Relaxed structures from a DFT study of the recoil ejection of H from the surface of a rearranged form of amorphous Si3N4 with F and NH

They can include metastable forms, forms that only their symmetry keeps from distorting, and reference structures, such as a clean host or a free molecule. Many lattices were held, and may come from another functional. Learned potentials proposed many of the starting structures, and made any amorphous part.

A slab (5 F, 18 H, 41 N and 31 Si atoms), relaxed in r2SCAN with the first 39 atoms held:
95
Lattice="10.7284 0 0 0.5929 10.8538 0 0 0 22.8" pbc="T T F"
H 2.188 4.547 2
H 5.754 2.33 2.18
H 10.494 4.261 2.169
H 3.997 7.335 2.398
H 6.981 8.052 2.417
H 3.483 2.948 2.589
H 6.258 10.457 2.727
H 5.228 4.858 2.786
Si 1.007 4.577 2.898
H 1.956 8.568 3.009
H 10.335 1.802 3.179
N 3.734 6.919 3.282
Si 5.192 1.868 3.478
N 3.711 2.662 3.536
N 8.811 6.255 3.483
H 2.967 10.382 3.474
N 5.474 0.144 3.553
H 8.732 0.884 3.606
H 11.187 8.916 3.608
N 0.959 6.191 3.706
Si 7.428 7.49 3.714
N 8.138 0.096 3.828
Si 4.791 5.75 3.882
Si 2.231 7.385 3.867
N 10.335 8.554 4.019
N 1.193 3.546 4.276
Si 10.277 6.88 4.401
N 3.258 10.443 4.433
Si 10.619 2.415 4.501
N 6.178 6.616 4.522
Si 6.697 0.455 4.707
N 6.376 2.136 4.84
Si 2.889 3.427 4.774
Si 9.291 9.658 4.783
Si 8.696 4.95 4.914
N 7.897 8.588 4.904
N 9.094 3.269 4.985
N 3.942 4.813 5.137
N 2.371 7.853 5.543
Si 2.186 0.792 5.6
N 0.471 1.088 5.584
Si 3.488 9.245 5.632
Si 7.534 2.997 5.776
N 9.809 5.95 5.786
N 7.279 4.711 5.921
N 3.063 2.231 6.02
N 5.028 8.714 6.089
Si 6.72 8.973 6.111
Si 6.451 6.215 6.22
N 7.043 10.666 6.293
N 9.618 10.393 6.395
N 3.148 10.496 6.811
Si 3.994 5.047 6.857
Si 10.546 0.07 6.986
Si 7.767 0.396 7.225
N 8.13 2.118 7.155
N 5.048 6.295 7.248
Si 1.995 7.044 7.154
N 7.113 7.624 7.156
N 2.374 5.309 7.335
Si 10.04 5.643 7.433
N 4.678 3.696 7.633
Si 3.68 2.354 7.679
Si 4.783 7.985 7.711
N 10.583 4.013 7.751
N 0.393 6.911 7.828
N 0.81 9.507 7.887
Si 9.54 2.649 8.104
N 3.084 8.009 8.186
N 10.512 1.243 8.307
Si 4.006 10.586 8.269
N 4.487 1.046 8.392
Si 1.484 4.181 8.351
N 8.639 5.75 8.422
H 5.235 3.91 8.454
N 2.212 2.626 8.605
Si 7.865 7.233 8.642
Si 10.639 8.289 8.742
N 5.246 9.411 8.687
N 7.265 0.086 8.844
N 9.007 8.366 9.135
Si 2.056 9.204 9.054
H 8.631 5.103 9.207
Si 6.185 10.805 9.167
Si 1.239 1.351 9.294
H 8.668 9.299 9.375
N 2.749 10.729 9.439
F 8.885 3.002 9.536
H 7.759 0.582 9.587
F 1.379 4.849 9.804
F 6.75 7.067 9.779
N 0.968 8.465 10.111
F 5.548 0.139 10.749
F 0.752 1.801 10.737
H 1.154 7.737 10.788
